Relaxed surfaces of N2F2SrCa3 (P-4m2)

Miller indices refer to the conventional cell with roughly a = 5.0 Å, c = 10.7 Å. A slab's termination, or an adsorbate's site, needn't be the most stable one. Unless it was free, the lattice is the bulk crystal's, which may come from another functional.

A (100) slab (18 Ca, 12 F, 12 N and 6 Sr atoms), relaxed in r2SCAN with the first 16 atoms held:
48
Lattice="4.9723 0 0 0 10.7587 0 0 0 27.8308" pbc="T T F"
N 0 0 12.672
Ca 2.486 0.372 12.672
Sr 0 2.543 12.672
N 2.486 2.768 12.672
Ca 2.486 5.162 12.672
F 0 5.379 12.672
F 2.486 7.758 12.672
Sr 0 8.216 12.672
F 2.486 0 15.158
F 0 3 15.158
Ca 2.486 3.056 15.158
N 2.486 5.379 15.158
Ca 0 5.597 15.158
Ca 2.486 7.703 15.158
N 0 7.99 15.158
Ca 0 10.387 15.158
Sr 0 2.539 7.501
Sr 0 8.288 7.638
F 2.486 7.597 7.692
F 0 5.368 7.778
N 0 -0.001 7.902
Ca 2.486 0.448 7.862
N 2.486 2.806 7.899
Ca 2.486 5.123 7.897
Ca 2.486 7.704 10.143
N 0 8.008 10.081
F 0 3.018 10.194
Ca 2.486 2.99 10.227
N 2.486 5.385 10.21
Ca 0 5.555 10.183
Ca 0 10.437 10.214
F 2.486 0.147 10.257
Ca 2.486 0.36 17.638
Sr 0 2.572 17.64
N 2.486 2.777 17.646
Ca 2.486 5.222 17.625
F 0 5.404 17.614
F 2.486 7.737 17.607
Sr 0 8.129 17.666
N 0 10.734 17.665
F 2.486 0.271 20.024
Ca 2.486 3.065 19.991
N 2.486 5.351 19.979
Ca 0 10.361 19.992
F 0 2.981 20.138
Ca 0 5.596 20.197
N 0 8.05 20.158
Ca 2.486 7.64 20.304

A (112) slab (24 Ca, 16 F, 16 N and 8 Sr atoms), relaxed in r2SCAN:
64
Lattice="7.0319 0 0 0 12.8529 0 0 0 27.012" pbc="T T F"
Sr 0.132 7.042 7.884
Ca 5.308 3.71 8.049
Ca 7.031 0.551 8.085
Ca 5.137 10.216 8.171
N 6.884 2.521 9.15
N 5.54 5.71 9.06
N 5.346 12.254 9.1
N 6.778 8.99 9.182
F 3.671 2.8 9.334
F 1.641 12.608 9.424
F 1.612 6.214 9.526
F 3.632 9.339 9.596
Ca 0.08 4.58 10.437
Ca 5.206 1.433 10.494
Ca 5.258 7.744 10.477
Ca 1.845 1.866 10.564
Sr 3.502 5.059 10.556
Sr 7.024 11.133 10.581
Ca 3.411 11.578 10.674
Ca 1.801 8.319 10.752
F 5.284 3.674 11.876
N 3.497 0.659 12.018
N 1.797 3.835 11.964
F 6.979 0.628 12.054
N 3.554 7.1 12.09
F 7.029 7.102 12.084
N 1.733 10.351 12.112
F 5.275 10.573 12.255
Ca 3.528 2.643 13.271
Ca 1.78 5.841 13.309
Ca 1.73 12.406 13.393
Sr 3.532 9.254 13.462
Sr 0.016 2.986 13.55
Ca 5.245 12.687 13.619
Ca 5.296 6.4 13.703
Ca 0.012 9.597 13.741
F 1.759 1.668 14.757
N 5.249 1.89 14.9
N 0.038 5.141 14.922
F 3.513 5.139 14.928
N 5.313 8.406 15.048
F 3.463 11.612 14.958
N 7.013 11.582 14.994
F 1.768 8.566 15.136
Ca 6.927 0.663 16.338
Ca 5.317 3.922 16.26
Sr 3.508 1.108 16.431
Ca 5.361 10.375 16.449
Ca 1.742 4.497 16.535
Sr 7.018 7.182 16.456
Ca 1.69 10.808 16.518
Ca 3.596 7.66 16.575
F 0.116 2.901 17.416
F 5.128 6.027 17.486
F 5.157 12.486 17.588
F 0.155 9.441 17.678
N 3.262 3.25 17.83
N 3.368 9.72 17.862
N 1.83 12.84 17.912
N 2.024 6.53 17.953
Ca 1.621 2.025 18.842
Ca 3.515 11.69 18.927
Ca 1.792 8.531 18.963
Sr 3.648 5.198 19.128

A (101) slab (18 Ca, 12 F, 12 N and 6 Sr atoms), relaxed in r2SCAN with the first 16 atoms held:
48
Lattice="4.9723 0 0 0 11.8522 0 0 0 27.9427" pbc="T T F"
F 2.486 4.957 12.214
Sr 0 5.372 12.405
F 0 11.447 12.474
Ca 2.486 11.497 12.498
N 2.486 1.754 13.472
N 0 7.68 13.472
Ca 0 1.951 13.563
Ca 2.486 8.017 13.628
Ca 2.486 3.863 14.447
Sr 0 9.989 14.539
N 0 4.124 14.568
N 2.486 10.193 14.634
Ca 2.486 0.514 15.638
Ca 0 6.3 15.573
F 0 0.711 15.729
F 2.486 6.637 15.729
Sr 0 7.745 7.915
F 0 1.861 8.003
Ca 2.486 1.811 8.15
F 2.486 7.765 8.084
N 2.486 3.789 9.138
Ca 0 4.002 9.106
N 0 9.693 9.241
Ca 2.486 9.935 9.28
Ca 2.486 5.998 9.783
Sr 0 0.206 9.949
N 0 6.276 9.916
N 2.486 0.463 10.08
Ca 0 8.384 11.149
Ca 2.486 2.642 11.196
F 0 2.855 11.288
F 2.486 8.778 11.35
F 2.486 2.803 16.685
Sr 0 3.181 16.857
F 0 9.189 16.913
Ca 2.486 9.347 16.927
N 0 5.51 17.997
Ca 2.486 5.888 18.141
N 2.486 11.491 18.052
Ca 0 11.702 18.231
N 2.486 8.14 18.93
Ca 2.486 1.857 18.99
N 0 2.039 19.06
Sr 0 7.851 19.094
Ca 0 4.104 19.893
F 2.486 4.169 19.855
Ca 2.486 10.145 19.943
F 0 10.211 20.075

A (201) slab (30 Ca, 20 F, 20 N and 10 Sr atoms), relaxed in r2SCAN with the first 32 atoms held:
80
Lattice="4.9723 0 0 0 22.0844 0 0 0 28.1872" pbc="T T F"
Ca 2.486 3.91 11.96
F 0 4.122 12.009
N 2.486 15.164 12.009
Ca 0 15.376 12.058
F 2.486 6.44 12.545
Ca 2.486 17.427 12.532
Sr 0 6.885 12.648
N 0 17.708 12.597
Ca 0 20.043 13.137
N 0 9.363 13.22
F 2.486 20.405 13.22
Ca 2.486 9.725 13.304
Sr 0 11.841 13.793
N 2.486 12.06 13.843
F 0 1.244 13.896
Ca 2.486 1.298 13.908
N 2.486 3.562 14.431
Ca 2.486 14.393 14.382
F 0 14.604 14.431
Ca 0 3.774 14.48
Ca 2.486 5.826 14.954
N 0 6.106 15.019
F 2.486 16.922 14.967
Sr 0 17.368 15.07
Ca 0 8.441 15.559
F 2.486 8.803 15.643
N 0 19.845 15.643
Ca 2.486 20.207 15.726
Sr 0 0.239 16.215
N 2.486 0.458 16.266
F 0 11.727 16.318
Ca 2.486 11.781 16.331
Sr 0 8.375 7.767
F 2.486 8.378 7.942
N 0 10.555 8.663
Ca 2.486 10.833 8.659
Sr 0 13.025 8.758
F 0 2.537 9.037
Ca 2.486 2.533 9.148
N 2.486 13.213 9.196
N 2.486 4.655 9.74
Ca 0 4.891 9.67
Ca 2.486 15.437 9.71
F 0 15.814 9.675
Ca 2.486 6.977 9.93
N 0 7.278 10.017
F 2.486 17.946 10.131
Sr 0 18.472 10.194
Ca 0 9.63 10.795
F 2.486 10.069 10.935
N 0 20.827 10.961
Ca 2.486 21.224 11
Sr 0 1.284 11.248
N 2.486 1.541 11.322
Ca 2.486 12.83 11.494
F 0 12.879 11.497
Ca 2.486 2.804 16.822
F 0 3.003 16.811
N 2.486 14.13 16.996
Ca 0 14.376 17.107
F 2.486 5.242 17.353
Ca 2.486 16.454 17.434
Sr 0 5.627 17.46
N 0 16.794 17.482
Ca 0 19.108 17.878
F 2.486 19.58 18.002
N 0 8.162 18.122
Ca 2.486 8.555 18.185
N 2.486 10.96 18.5
Ca 2.486 0.088 18.605
F 0 21.622 18.649
Sr 0 10.692 18.709
N 2.486 2.319 19.13
Ca 2.486 13.133 19.105
F 0 13.233 19.19
Ca 0 2.601 19.444
N 0 4.866 19.843
Ca 2.486 4.611 19.886
Ca 0 7.077 20.235
F 2.486 7.134 20.179

A (001) slab (6 Ca, 4 F, 4 N and 2 Sr atoms), relaxed in r2SCAN with the first 8 atoms held:
16
Lattice="4.9723 0 0 0 4.9723 0 0 0 23.9871" pbc="T T F"
Sr 0 0 10.615
N 0 2.486 10.84
F 2.486 0 11.072
Ca 2.486 2.486 11.128
Ca 0 2.486 13.234
F 0 0 13.451
N 2.486 2.486 13.451
Ca 2.486 0 13.668
Ca 2.486 0 7.837
N 0 0 8.125
F 2.486 2.486 8.198
Ca 0 2.486 8.406
Ca 2.486 2.486 15.764
F 0 2.486 15.924
N 2.486 0 15.975
Sr 0 0 16.394

A (100) slab (30 Ca, 20 F, 20 N and 10 Sr atoms), relaxed in r2SCAN with the first 32 atoms held:
80
Lattice="4.9723 0 0 0 10.7587 0 0 0 37.7755" pbc="T T F"
F 2.486 0 15.158
F 0 3 15.158
Ca 2.486 3.056 15.158
N 2.486 5.379 15.158
Ca 0 5.597 15.158
Ca 2.486 7.703 15.158
N 0 7.99 15.158
Ca 0 10.387 15.158
N 0 0 17.645
Ca 2.486 0.372 17.645
Sr 0 2.543 17.645
N 2.486 2.768 17.645
Ca 2.486 5.162 17.645
F 0 5.379 17.645
F 2.486 7.758 17.645
Sr 0 8.216 17.645
F 2.486 0 20.131
F 0 3 20.131
Ca 2.486 3.056 20.131
N 2.486 5.379 20.131
Ca 0 5.597 20.131
Ca 2.486 7.703 20.131
N 0 7.99 20.131
Ca 0 10.387 20.131
N 0 0 22.617
Ca 2.486 0.372 22.617
Sr 0 2.543 22.617
N 2.486 2.768 22.617
Ca 2.486 5.162 22.617
F 0 5.379 22.617
F 2.486 7.758 22.617
Sr 0 8.216 22.617
Sr 0 2.522 7.51
Sr 0 8.282 7.639
F 2.486 7.575 7.69
F 0 5.335 7.78
Ca 2.486 0.433 7.886
N 2.486 2.785 7.918
Ca 2.486 5.098 7.902
N 0 10.746 7.921
Ca 2.486 7.68 10.138
N 0 7.995 10.074
F 0 2.997 10.211
Ca 2.486 2.963 10.247
N 2.486 5.361 10.214
Ca 0 5.534 10.181
Ca 0 10.435 10.235
F 2.486 0.181 10.282
F 2.486 7.736 12.634
Sr 0 8.186 12.643
Ca 2.486 0.366 12.731
Sr 0 2.548 12.687
N 2.486 2.767 12.737
Ca 2.486 5.162 12.684
F 0 5.392 12.663
N 0 10.738 12.712
F 0 3.022 25.102
Ca 2.486 3.067 25.093
N 2.486 5.388 25.065
Ca 0 5.593 25.077
Ca 2.486 7.724 25.097
N 0 7.995 25.108
Ca 0 10.369 25.117
F 2.486 10.728 25.115
F 0 5.401 27.548
Ca 2.486 0.361 27.579
Sr 0 2.572 27.578
N 2.486 2.78 27.575
Ca 2.486 5.227 27.555
F 2.486 7.732 27.55
Sr 0 8.119 27.613
N 0 10.733 27.614
Ca 2.486 3.064 29.923
N 2.486 5.35 29.911
Ca 0 10.362 29.937
F 2.486 0.293 29.97
F 0 2.985 30.073
Ca 0 5.591 30.133
N 0 8.048 30.106
Ca 2.486 7.636 30.25

A (101) slab (30 Ca, 20 F, 20 N and 10 Sr atoms), relaxed in r2SCAN with the first 32 atoms held:
80
Lattice="4.9723 0 0 0 11.8522 0 0 0 36.9699" pbc="T T F"
Ca 2.486 3.863 14.447
Sr 0 9.989 14.539
N 0 4.124 14.568
N 2.486 10.193 14.634
Ca 2.486 0.514 15.638
Ca 0 6.3 15.573
F 0 0.711 15.729
F 2.486 6.637 15.729
F 2.486 2.87 16.727
Sr 0 3.285 16.919
F 0 9.361 16.988
Ca 2.486 9.411 17.011
N 0 5.594 17.986
N 2.486 11.52 17.986
Ca 2.486 5.931 18.142
Ca 0 11.717 18.077
Ca 2.486 1.777 18.961
N 0 2.038 19.081
Sr 0 7.903 19.053
N 2.486 8.107 19.147
Ca 0 4.214 20.087
F 2.486 4.551 20.243
Ca 2.486 10.28 20.152
F 0 10.477 20.243
F 2.486 0.784 21.241
Sr 0 1.199 21.433
F 0 7.275 21.501
Ca 2.486 7.325 21.525
N 0 3.508 22.5
N 2.486 9.434 22.5
Ca 0 9.631 22.591
Ca 2.486 3.845 22.655
Sr 0 7.75 7.92
F 0 1.851 8.003
F 2.486 7.766 8.083
Ca 2.486 1.799 8.158
N 2.486 3.778 9.147
Ca 0 3.989 9.099
N 0 9.681 9.271
Ca 2.486 9.919 9.304
Ca 2.486 5.994 9.774
N 0 6.266 9.904
Sr 0 0.199 9.955
N 2.486 0.452 10.085
Ca 2.486 2.627 11.21
Ca 0 8.359 11.17
F 0 2.843 11.283
F 2.486 8.733 11.361
F 2.486 4.971 12.238
Sr 0 5.342 12.361
F 0 11.48 12.478
Ca 2.486 11.481 12.497
N 2.486 1.737 13.495
N 0 7.641 13.512
Ca 0 1.925 13.576
Ca 2.486 7.98 13.672
Ca 2.486 11.549 23.466
Sr 0 5.82 23.567
N 2.486 6.03 23.64
N 0 11.825 23.608
Ca 0 2.215 24.656
Ca 2.486 8.162 24.701
F 2.486 2.595 24.816
F 0 8.383 24.777
F 2.486 10.481 25.737
F 0 4.729 25.83
Ca 2.486 5.08 25.928
Sr 0 10.88 25.883
N 0 1.32 27.069
N 2.486 7.284 27.057
Ca 2.486 1.693 27.206
Ca 0 7.543 27.267
N 2.486 3.947 27.973
Ca 2.486 9.528 28.009
Sr 0 3.651 28.148
N 0 9.701 28.091
Ca 0 11.754 28.946
F 2.486 11.816 28.91
Ca 2.486 5.959 28.955
F 0 6.031 29.081
